Relaxed structures from a DFT study of the etch step (*N)SiF3 + HF(g) + HF(g) → *NH + HF(g) + SiF4(g) (HF breaking the last Si-N back bond, with a second HF as the proton's relay; once the site has reacted with 2 HF) on amorphous Si3N4 with 4.3 F and 4.3 NH per nm²

They can include metastable forms, forms that only their symmetry keeps from distorting, and reference structures, such as a clean host or a free molecule. Many lattices were held, and may come from another functional. Learned potentials proposed many of the starting structures, and made any amorphous part.

A slab (4 F, 21 H, 41 N and 30 Si atoms), relaxed in r2SCAN+rVV10 with the first 39 atoms held:
96
Lattice="10.7284 0 0 0.5929 10.8538 0 0 0 27.5" pbc="T T F"
H 2.188 4.547 6
H 5.754 2.33 6.18
H 10.494 4.261 6.169
H 3.997 7.335 6.398
H 6.981 8.052 6.417
H 3.483 2.948 6.589
H 6.258 10.457 6.727
H 5.228 4.859 6.786
Si 1.007 4.577 6.898
H 1.956 8.568 7.009
H 10.335 1.802 7.178
N 3.734 6.919 7.282
Si 5.192 1.868 7.478
N 3.711 2.662 7.536
N 8.811 6.255 7.483
H 2.967 10.382 7.474
N 5.474 0.144 7.553
H 8.732 0.884 7.605
H 11.187 8.916 7.608
N 0.959 6.191 7.706
Si 7.428 7.49 7.714
N 8.138 0.096 7.828
Si 4.791 5.75 7.882
Si 2.231 7.385 7.867
N 10.335 8.554 8.019
N 1.193 3.546 8.275
Si 10.277 6.88 8.401
N 3.258 10.443 8.433
Si 10.619 2.415 8.501
N 6.178 6.616 8.522
Si 6.697 0.455 8.707
N 6.376 2.136 8.839
Si 2.889 3.427 8.774
Si 9.291 9.658 8.783
Si 8.696 4.95 8.914
N 7.897 8.588 8.904
N 9.094 3.269 8.985
N 3.942 4.813 9.137
N 2.371 7.853 9.543
N 0.534 1.144 9.592
Si 3.491 9.259 9.64
Si 2.253 0.786 9.654
Si 7.466 3.051 9.801
N 9.793 5.97 9.787
N 7.27 4.746 9.858
N 3.061 2.27 10.013
N 4.992 8.627 10
Si 6.656 8.912 10.053
Si 6.444 6.199 10.201
N 9.662 10.435 10.315
N 7.116 10.536 10.352
Si 3.946 5.078 10.827
Si 10.486 0.282 10.915
N 3.418 10.548 10.864
N 7.126 7.551 11.044
Si 1.976 7.062 11.098
N 5.039 6.272 11.233
N 2.309 5.335 11.282
N 7.689 2.543 11.425
Si 10.032 5.798 11.448
Si 8.437 10.311 11.534
Si 3.669 2.444 11.623
N 4.701 3.773 11.591
Si 4.702 7.913 11.599
N 11.115 7.105 11.717
N 10.484 4.144 11.799
N 0.994 9.801 11.768
N 3.053 7.968 12.125
N 4.756 1.255 12.206
N 10.105 1.385 12.183
Si 9.297 2.871 12.193
Si 1.408 4.249 12.328
Si 4.489 10.631 12.25
N 8.987 8.868 12.428
Si 6.442 1.756 12.473
H 5.039 4.069 12.503
N 8.736 6.034 12.545
Si 7.943 7.517 12.511
Si 10.678 8.599 12.484
N 5.452 9.202 12.488
N 2.264 2.781 12.571
N 7.29 0.349 12.873
H 10.763 1.265 12.948
Si 2.204 9.323 12.912
H 8.731 5.453 13.373
H 2.253 2.444 13.527
H 5.688 9.064 13.465
N 3.267 10.533 13.494
F 6.295 2.728 13.734
F 8.927 3.191 13.72
H 7.704 0.168 13.775
F 1.339 4.917 13.79
F 7.056 7.535 13.848
N 0.934 8.702 13.925
H 1.059 7.905 14.536
H 3.519 10.511 14.475

A slab (4 F, 21 H, 41 N and 30 Si atoms), relaxed in r2SCAN+rVV10 with the first 39 atoms held:
96
Lattice="10.7284 0 0 0.5929 10.8538 0 0 0 27.5" pbc="T T F"
H 2.188 4.547 6
H 5.754 2.33 6.18
H 10.494 4.261 6.169
H 3.997 7.335 6.398
H 6.981 8.052 6.417
H 3.483 2.948 6.589
H 6.258 10.457 6.727
H 5.228 4.859 6.786
Si 1.007 4.577 6.898
H 1.956 8.568 7.009
H 10.335 1.802 7.178
N 3.734 6.919 7.282
Si 5.192 1.868 7.478
N 3.711 2.662 7.536
N 8.811 6.255 7.483
H 2.967 10.382 7.474
N 5.474 0.144 7.553
H 8.732 0.884 7.605
H 11.187 8.916 7.608
N 0.959 6.191 7.706
Si 7.428 7.49 7.714
N 8.138 0.096 7.828
Si 4.791 5.75 7.882
Si 2.231 7.385 7.867
N 10.335 8.554 8.019
N 1.193 3.546 8.275
Si 10.277 6.88 8.401
N 3.258 10.443 8.433
Si 10.619 2.415 8.501
N 6.178 6.616 8.522
Si 6.697 0.455 8.707
N 6.376 2.136 8.839
Si 2.889 3.427 8.774
Si 9.291 9.658 8.783
Si 8.696 4.95 8.914
N 7.897 8.588 8.904
N 9.094 3.269 8.985
N 3.942 4.813 9.137
N 2.371 7.853 9.543
Si 2.265 0.792 9.649
N 0.542 1.164 9.607
Si 3.485 9.261 9.642
Si 7.466 3.05 9.801
N 9.791 5.971 9.787
N 7.269 4.746 9.859
N 3.096 2.256 10
N 4.989 8.638 10.006
Si 6.654 8.909 10.046
Si 6.437 6.198 10.201
N 7.116 10.531 10.343
N 9.67 10.45 10.314
Si 3.927 5.088 10.828
Si 10.503 0.295 10.923
N 3.41 10.55 10.865
N 7.118 7.551 11.042
Si 1.965 7.073 11.101
N 5.029 6.278 11.227
N 2.295 5.352 11.277
N 7.683 2.544 11.427
Si 10.021 5.804 11.449
Si 8.436 10.33 11.516
Si 3.648 2.447 11.641
N 4.647 3.793 11.637
Si 4.695 7.919 11.6
N 11.099 7.117 11.713
N 10.471 4.15 11.799
N 0.974 9.802 11.777
N 3.044 7.981 12.129
N 4.759 1.255 12.203
N 10.201 1.427 12.192
Si 9.306 2.879 12.196
Si 1.402 4.269 12.337
Si 4.485 10.636 12.25
N 8.963 8.883 12.428
Si 6.441 1.776 12.482
N 8.728 6.045 12.548
Si 7.927 7.524 12.512
Si 10.658 8.601 12.487
N 5.447 9.204 12.505
N 2.249 2.807 12.579
H 4.974 4.089 12.552
N 7.386 0.421 12.872
H 1.655 2.034 12.874
Si 2.189 9.33 12.921
H 10.081 0.938 13.075
H 8.728 5.468 13.38
H 5.589 9.045 13.499
N 3.254 10.545 13.48
F 6.268 2.753 13.734
F 8.918 3.157 13.724
H 7.946 10.769 13.745
F 1.307 5.013 13.758
F 7.046 7.54 13.852
N 0.915 8.71 13.93
H 3.44 10.651 14.468
H 1.036 7.918 14.55
